Relaxed point defects in Nb4N3 (I4/mmm)

Each is one defect in a periodic cell, named by the atoms that it adds and removes. Nearby atoms may have rearranged, and its site needn't be the most stable one. Unless it was free, the lattice is the bulk crystal's, which may come from another functional.

One interstitial Cl atom (ClN30Nb40), relaxed in r2SCAN with the lattice free:
71
Lattice="0 0 8.7394 -8.8066 4.4033 0 -4.4033 -8.8066 0" pbc="T T T"
Nb -8.819 -6.591 0.007
Nb -4.39 -6.596 0.007
N -13.203 -4.401 0.007
Nb -10.99 -4.368 0.007
N -8.793 -4.394 0.007
Nb -6.596 -4.42 0.007
N -4.383 -4.387 0.007
Nb -8.767 -2.197 0.007
Nb -4.74 -2.198 0.007
Cl -2.188 -2.193 0.007
Nb -10.989 -0.341 0.007
N -8.8 0.016 0.007
Nb -6.592 0.009 0.007
N -4.383 0.002 0.007
Nb -2.194 0.359 0.007
Nb -8.443 2.216 0.007
Nb -6.612 -6.606 2.143
Nb -10.974 -2.183 2.143
Nb -6.582 -2.213 2.143
Nb -6.601 2.231 2.143
N -8.816 -6.586 2.201
N -4.39 -6.596 2.201
N -10.985 -4.372 2.201
Nb -8.793 -4.394 2.24
N -6.602 -4.417 2.201
N -2.203 -4.359 2.158
N -8.771 -2.203 2.201
N -4.354 -2.178 2.158
N -6.592 0.009 2.201
N -2.173 -0.027 2.158
N -8.829 2.196 2.158
Nb -4.395 -4.374 2.275
Nb -8.813 0.004 2.275
Nb -4.37 0.014 2.275
Nb -8.788 4.393 2.275
Nb -2.188 -2.193 2.479
N -6.595 -6.584 4.376
Nb -4.39 -6.596 4.376
Nb -11.004 -4.378 4.376
Nb -6.582 -4.411 4.376
N -10.992 -2.204 4.376
Nb -8.777 -2.183 4.376
N -6.603 -2.196 4.376
Nb -4.46 -2.201 4.376
N -2.188 -2.193 4.376
Nb -10.986 -0.061 4.376
Nb -6.592 0.009 4.376
Nb -2.197 0.079 4.376
Nb -8.723 2.219 4.376
N -6.58 2.214 4.376
Nb -4.407 2.201 4.376
Nb -2.188 -2.193 6.273
Nb -8.793 -4.394 6.512
Nb -4.395 -4.374 6.477
Nb -8.813 0.004 6.477
Nb -4.37 0.014 6.477
Nb -8.788 4.393 6.477
N -8.816 -6.586 6.552
Nb -6.612 -6.606 6.61
N -4.39 -6.596 6.551
N -10.985 -4.372 6.552
N -6.602 -4.417 6.552
N -2.203 -4.359 6.595
Nb -10.974 -2.183 6.61
N -8.771 -2.203 6.552
Nb -6.582 -2.213 6.61
N -4.354 -2.178 6.595
N -6.592 0.009 6.551
N -2.173 -0.027 6.595
N -8.829 2.196 6.595
Nb -6.601 2.231 6.61
